Relaxed structures: R-3 ZnSnF6(01-12) on P21 HfZrO4(10-2) [ferroelectric hafnia (210)]

2 cells of ZnSnF6(01-12) on 1 of HfZrO4(10-2), with [2-1-10] along [010]; the film is strained by +3.6% and +1.2% in the plane and −0.3% along its normal. The learned potential PET-MAD placed the film on the substrate, for up to three pairs of terminations. DFT then relaxed up to 6 Å on each side of the interface, with the rest of the substrate held and the rest of the film rigid, and the same atoms of each slab alone.

The interface (60 F, 16 Hf, 64 O, 10 Sn, 10 Zn and 16 Zr atoms), relaxed in r2SCAN+rVV10:
176
Lattice="5.0603 0 0 0 11.3616 0 0 0 50.4" pbc="T T F"
O 1.368 4.872 6.626
O 1.587 10.679 6.668
Zr 2.374 6.415 7.303
O 1.16 8.015 7.448
Hf 0.441 0.662 7.494
O 1.599 2.275 7.618
O 3.64 8.148 7.617
O 4.154 2.334 7.697
O 4.137 5.685 8.016
Zr 0.257 3.958 8.055
Hf 2.388 9.625 8.177
O 4.069 10.917 8.365
Hf 4.942 7.504 9.039
O 1.582 6.122 9.128
O 1.514 0.152 9.176
Zr 2.731 2.023 9.315
O 1.373 3.62 9.761
O 1.186 8.995 9.864
O 3.886 3.712 9.958
O 3.704 9.056 10.058
O 4.38 1.262 10.378
Zr 4.965 10.682 10.414
Hf 2.571 5.185 10.714
O 4.27 6.402 10.668
O 1.856 1.8 11.41
Hf 0.066 2.923 11.466
Zr 2.492 8.789 11.748
O 1.8 6.89 11.754
O 1.254 10.521 12.074
O 1.252 4.476 12.238
O 3.782 10.608 12.22
O 3.784 4.562 12.384
Zr 5.04 6.275 12.702
O 4.362 8.197 12.672
Hf 2.516 0.738 13.003
O 4.335 1.874 13
O 1.805 8.74 13.785
Hf 5.046 9.876 13.782
O 1.832 2.416 14.113
Zr 2.51 4.338 14.083
O 1.254 6.051 14.401
O 3.782 6.138 14.548
O 1.252 0.006 14.565
O 3.784 0.092 14.711
Zr 5.04 1.806 15.029
O 4.362 3.728 14.999
Hf 2.516 7.629 15.33
O 4.335 8.765 15.327
O 1.805 4.27 16.112
Hf 5.046 5.406 16.11
O 1.832 9.308 16.441
Zr 2.51 11.23 16.41
O 1.254 1.581 16.728
O 3.782 1.668 16.875
O 1.252 6.898 16.892
O 3.784 6.984 17.038
O 4.362 10.619 17.326
Zr 5.04 8.697 17.357
Hf 2.516 3.16 17.657
O 4.335 4.296 17.654
Hf 5.046 0.936 18.437
O 1.805 11.162 18.44
Zr 2.51 6.76 18.737
O 1.832 4.838 18.768
O 1.254 8.473 19.056
O 1.252 2.428 19.219
O 3.782 8.56 19.202
O 3.783 2.544 19.416
Zr 5.032 4.25 19.702
O 4.309 6.146 19.744
Hf 2.591 10.108 19.965
O 4.39 11.261 20.026
O 1.73 6.629 20.766
Hf 0.029 7.846 20.773
Zr 2.436 2.359 21.05
O 1.866 0.421 21.058
O 1.164 3.958 21.377
O 1.345 9.328 21.429
O 3.707 4.082 21.611
O 3.897 9.45 21.649
Zr 0.192 11.039 22.105
O 4.05 1.569 22.311
Hf 2.442 5.597 22.409
O 4.057 7.05 22.472
O 1.502 2.092 23.086
Hf 4.893 3.416 23.249
O 1.507 7.409 23.342
Zr 2.814 9.015 23.343
O 1.639 10.629 23.603
O 1.098 4.886 23.717
O 4.138 10.744 23.823
Hf 2.908 0.943 23.977
O 3.719 5.044 24.031
Zr 4.979 6.574 24.349
O 3.994 2.426 24.882
O 3.802 8.191 24.994
F 1.825 6.318 25.603
F 1.874 0.742 25.73
F 0.566 3.93 26.658
F 4.755 6.463 26.716
F 0.469 9.639 26.711
Zn 3.955 2.704 26.852
Zn 3.822 8.444 26.948
F 4.638 0.827 26.986
Sn 1.441 5.567 27.356
Sn 1.277 11.299 27.438
F 3.025 4.4 27.507
F 2.885 10.142 27.545
F 2.309 7.263 27.883
F 2.195 1.589 27.971
F 4.56 2.558 28.989
F 4.546 8.175 28.958
F 0.638 5.321 29.106
F 0.548 10.911 29.197
F 3.01 0.608 30.411
F 2.357 3.425 30.398
F 3 6.301 30.388
F 2.363 9.094 30.385
Sn 3.937 2.312 30.846
Sn 3.941 7.995 30.848
Zn 1.402 5.146 30.935
Zn 1.414 10.835 30.949
F 0.452 1.212 31.389
F 4.862 3.99 31.393
F 0.452 6.893 31.389
F 4.862 9.671 31.393
F 3.191 2.085 32.702
F 2.125 4.9 32.716
F 3.191 7.766 32.702
F 2.125 10.581 32.716
F 4.887 0.083 34.036
F 0.474 2.995 34.027
F 4.887 5.764 34.036
F 0.474 8.675 34.027
Zn 3.931 1.83 34.54
Zn 3.931 7.511 34.54
Sn 1.404 4.67 34.55
Sn 1.404 10.351 34.55
F 2.332 0.67 35.063
F 2.982 3.572 35.058
F 2.332 6.351 35.063
F 2.982 9.253 35.058
F 4.655 1.579 36.386
F 0.661 4.445 36.372
F 4.655 7.26 36.386
F 0.661 10.126 36.372
F 2.357 2.444 37.706
F 3.004 5.355 37.697
F 2.357 8.125 37.706
F 3.004 11.036 37.697
Sn 3.934 1.35 38.22
Zn 1.401 4.191 38.21
Sn 3.934 7.03 38.22
Zn 1.401 9.871 38.21
F 0.433 0.241 38.731
F 4.877 3.018 38.736
F 0.433 5.922 38.731
F 4.877 8.699 38.736
F 3.165 1.16 40.022
F 3.165 6.841 40.022
F 2.058 3.981 40.135
F 2.058 9.662 40.135
F 0.452 2.166 41.486
F 5.022 5.082 41.483
F 0.452 7.847 41.486
F 5.022 10.763 41.483
Zn 3.944 1.017 41.835
Zn 3.944 6.697 41.835
Sn 1.445 3.841 42.027
Sn 1.445 9.521 42.027
F 3.007 2.651 42.431
F 3.007 8.332 42.431
F 2.537 5.471 42.471
F 2.537 11.152 42.471
F 0.734 3.724 43.783
F 0.734 9.405 43.783

The strained slab of R-3 ZnSnF6(01-12) alone (60 F, 10 Sn and 10 Zn atoms), relaxed in r2SCAN+rVV10:
80
Lattice="5.0603 0 0 0 11.3616 0 0 0 32" pbc="T T F"
F 2.041 5.625 6.759
F 2.041 11.306 6.758
F 4.846 1.012 8.138
F 0.256 3.879 8.093
F 4.846 6.693 8.138
F 0.257 9.559 8.093
Sn 1.349 5.507 8.516
Sn 1.349 11.188 8.516
Zn 3.922 2.65 8.752
Zn 3.922 8.33 8.752
F 2.34 1.494 9.057
F 2.831 4.272 9.058
F 2.339 7.175 9.057
F 2.831 9.952 9.058
F 0.733 5.361 10.405
F 0.734 11.042 10.405
F 4.693 2.499 10.558
F 4.693 8.18 10.558
F 2.988 0.654 11.831
F 2.377 3.421 11.834
F 2.988 6.335 11.831
F 2.377 9.102 11.834
Zn 1.391 5.158 12.302
Zn 1.391 10.839 12.302
Sn 3.931 2.315 12.364
Sn 3.931 7.995 12.364
F 0.446 1.218 12.853
F 4.856 3.996 12.858
F 0.446 6.898 12.853
F 4.856 9.677 12.858
F 3.185 2.091 14.166
F 2.119 4.905 14.18
F 3.185 7.771 14.166
F 2.119 10.586 14.18
F 4.881 0.089 15.5
F 0.468 3.001 15.492
F 4.881 5.77 15.5
F 0.468 8.681 15.492
Zn 3.925 1.836 16.005
Sn 1.397 4.676 16.015
Zn 3.925 7.517 16.005
Sn 1.397 10.357 16.015
F 2.326 0.676 16.528
F 2.976 3.578 16.523
F 2.326 6.356 16.528
F 2.976 9.259 16.523
F 0.654 4.451 17.836
F 0.654 10.132 17.836
F 4.649 1.585 17.85
F 4.649 7.266 17.85
F 2.351 2.45 19.17
F 2.998 5.361 19.162
F 2.351 8.131 19.17
F 2.998 11.042 19.162
Sn 3.927 1.355 19.684
Zn 1.395 4.196 19.674
Sn 3.927 7.036 19.684
Zn 1.395 9.877 19.674
F 0.427 0.247 20.196
F 4.87 3.024 20.2
F 0.427 5.928 20.196
F 4.87 8.705 20.2
F 3.159 1.166 21.487
F 3.159 6.847 21.487
F 2.052 3.987 21.599
F 2.052 9.668 21.599
F 5.015 5.088 22.947
F 5.015 10.769 22.947
F 0.445 2.172 22.951
F 0.445 7.853 22.951
Zn 3.938 1.022 23.299
Zn 3.938 6.703 23.299
Sn 1.439 3.847 23.491
Sn 1.439 9.527 23.491
F 3.001 2.657 23.895
F 2.531 5.477 23.935
F 3.001 8.338 23.895
F 2.531 11.158 23.935
F 0.727 3.73 25.248
F 0.727 9.411 25.248
